Relaxed structures: Pm-3m ErMg(110) on P6/mmm YSi2(10-10)

5 cells of ErMg(110) on 6 of YSi2(10-10), with [1-12] along [1-216]; the film is strained by +1.2% and −3.6% in the plane and +1.4% along its normal. The learned potential PET-MAD placed the film on the substrate, for up to three pairs of terminations. DFT then relaxed up to 6 Å on each side of the interface, with the rest of the substrate held and the rest of the film rigid, and the same atoms of each slab alone.

The interface (25 Er, 25 Mg, 48 Si and 24 Y atoms), relaxed in r2SCAN+rVV10:
122
Lattice="7.9507 4.0667 0 -7.9507 8.1334 0 0 0 40.32" pbc="T T F"
Si -1.988 4.065 7.249
Si 1.987 4.065 7.249
Si 5.963 4.065 7.249
Si -5.963 8.131 7.249
Si -1.988 8.131 7.249
Si 1.987 8.131 7.249
Y 0.001 2.034 8.334
Y 3.976 2.034 8.334
Y -3.975 6.101 8.334
Y 0.001 6.101 8.334
Y 3.976 6.101 8.334
Y 0.001 10.167 8.334
Si -1.986 4.065 9.526
Si 1.989 4.065 9.526
Si 5.965 4.065 9.526
Si -5.961 8.132 9.526
Si -1.986 8.132 9.526
Si 1.989 8.132 9.526
Si 1.989 2.03 10.728
Si -1.987 6.097 10.728
Si 1.989 6.097 10.728
Si 5.964 6.096 10.728
Si -1.987 10.163 10.728
Si 1.989 10.163 10.728
Y -0.001 4.066 11.929
Y 3.974 4.066 11.929
Y 7.95 4.066 11.929
Y -3.976 8.132 11.929
Y -0.001 8.132 11.929
Y 3.974 8.132 11.929
Si -1.988 2.033 13.044
Si 1.988 2.033 13.044
Si -5.963 6.1 13.044
Si -1.988 6.1 13.044
Si 1.988 6.1 13.044
Si -1.988 10.167 13.044
Si -1.988 4.067 14.218
Si 1.988 4.067 14.218
Si 5.963 4.067 14.218
Si -5.963 8.133 14.218
Si -1.988 8.133 14.218
Si 1.988 8.133 14.218
Y -3.988 6.098 15.345
Y 0 6.103 15.326
Y 3.988 6.108 15.345
Y 0.022 2.005 15.375
Y 3.975 2.037 15.352
Y -0.022 10.202 15.375
Si -1.924 3.994 16.522
Si 2.029 4.089 16.535
Si -2.029 8.125 16.534
Si 1.923 8.217 16.522
Si 5.974 4.138 16.567
Si -5.974 8.078 16.567
Si 2.01 2.03 17.7
Si -1.98 6.056 17.665
Si 1.98 6.157 17.666
Si -2.011 10.186 17.698
Si -1.917 2.05 17.91
Si 1.917 10.165 17.905
Y -3.976 4.074 18.535
Y 0.103 4.137 18.756
Y 3.994 4.118 18.754
Y -3.996 8.098 18.752
Y -0.103 8.079 18.755
Y 0.001 0.008 18.886
Si 2.085 2.149 20.006
Si -2.183 5.965 19.962
Si 2.182 6.253 19.963
Si -2.087 10.069 20.003
Si -1.84 2.548 20.256
Si 1.836 9.677 20.251
Er -3.978 4.079 21.815
Mg 5.377 4.791 21.946
Mg -5.382 7.433 21.942
Mg 3.975 2.044 21.954
Mg -0.88 4.717 21.987
Mg 0.877 7.502 21.986
Er 0.357 1.778 22.101
Er 2.207 4.588 22.108
Er -2.211 7.631 22.106
Er -0.362 10.442 22.1
Mg -3.167 5.742 24.596
Mg 3.156 6.482 24.595
Mg -0.007 0.011 24.744
Er -1.669 2.866 24.682
Er 4.749 3.647 24.736
Er -0.006 6.112 24.744
Er -4.762 8.576 24.735
Er 1.656 9.357 24.683
Mg 1.515 3.215 24.8
Mg -1.529 9.009 24.798
Er 0.788 1.639 27.372
Mg 3.969 2.045 27.372
Er -3.982 4.079 27.372
Mg -0.802 4.485 27.372
Er 2.378 4.892 27.372
Mg 5.559 5.299 27.372
Mg -5.572 6.926 27.372
Er -2.392 7.332 27.372
Mg 0.788 7.739 27.372
Er -0.802 10.585 27.372
Mg 0.001 0.01 30.039
Mg 1.592 3.264 30.039
Mg -3.179 5.704 30.039
Mg 3.182 6.517 30.039
Mg -1.589 8.957 30.039
Er -1.593 2.855 30.161
Er 4.768 3.668 30.161
Er -0.003 6.108 30.161
Er -4.773 8.548 30.161
Er 1.587 9.361 30.161
Er 0.803 1.635 32.697
Er -3.968 4.075 32.697
Er 2.393 4.888 32.697
Er -2.378 7.328 32.697
Er -0.787 10.581 32.697
Mg 3.986 2.042 32.915
Mg -0.785 4.482 32.915
Mg 5.576 5.296 32.915
Mg -5.555 6.922 32.915
Mg 0.806 7.736 32.915

The strained slab of Pm-3m ErMg(110) alone (25 Er and 25 Mg atoms), relaxed in r2SCAN+rVV10:
50
Lattice="7.9507 4.0667 0 -7.9507 8.1334 0 0 0 25.6" pbc="T T F"
Mg 3.969 2.044 7.273
Mg -0.802 4.484 7.273
Mg 5.559 5.298 7.273
Mg -5.572 6.924 7.273
Mg 0.788 7.738 7.273
Er 0.788 1.638 7.674
Er -3.982 4.078 7.674
Er 2.378 4.891 7.674
Er -2.392 7.331 7.674
Er -0.802 10.584 7.674
Er -1.598 2.858 10.002
Er 4.763 3.671 10.002
Er -0.007 6.111 10.002
Er -4.778 8.551 10.002
Er 1.583 9.364 10.002
Mg -0.007 0.011 10.23
Mg 1.583 3.264 10.23
Mg -3.188 5.704 10.23
Mg 3.173 6.518 10.23
Mg -1.598 8.958 10.23
Er 0.781 1.641 12.803
Mg 3.961 2.047 12.803
Er -3.989 4.081 12.803
Mg -0.809 4.487 12.803
Er 2.371 4.894 12.803
Mg 5.551 5.301 12.803
Mg -5.58 6.928 12.803
Er -2.399 7.334 12.803
Mg 0.781 7.741 12.803
Er -0.809 10.588 12.803
Mg -0.006 0.012 15.47
Mg 1.584 3.266 15.47
Mg -3.186 5.706 15.47
Mg 3.174 6.519 15.47
Mg -1.596 8.959 15.47
Er -1.601 2.857 15.592
Er 4.76 3.67 15.592
Er -0.01 6.11 15.592
Er -4.781 8.55 15.592
Er 1.58 9.363 15.592
Er 0.795 1.637 18.127
Er -3.975 4.077 18.127
Er 2.385 4.89 18.127
Er -2.385 7.33 18.127
Er -0.795 10.583 18.127
Mg 3.979 2.044 18.346
Mg -0.792 4.484 18.346
Mg 5.569 5.298 18.346
Mg -5.562 6.924 18.346
Mg 0.798 7.738 18.346
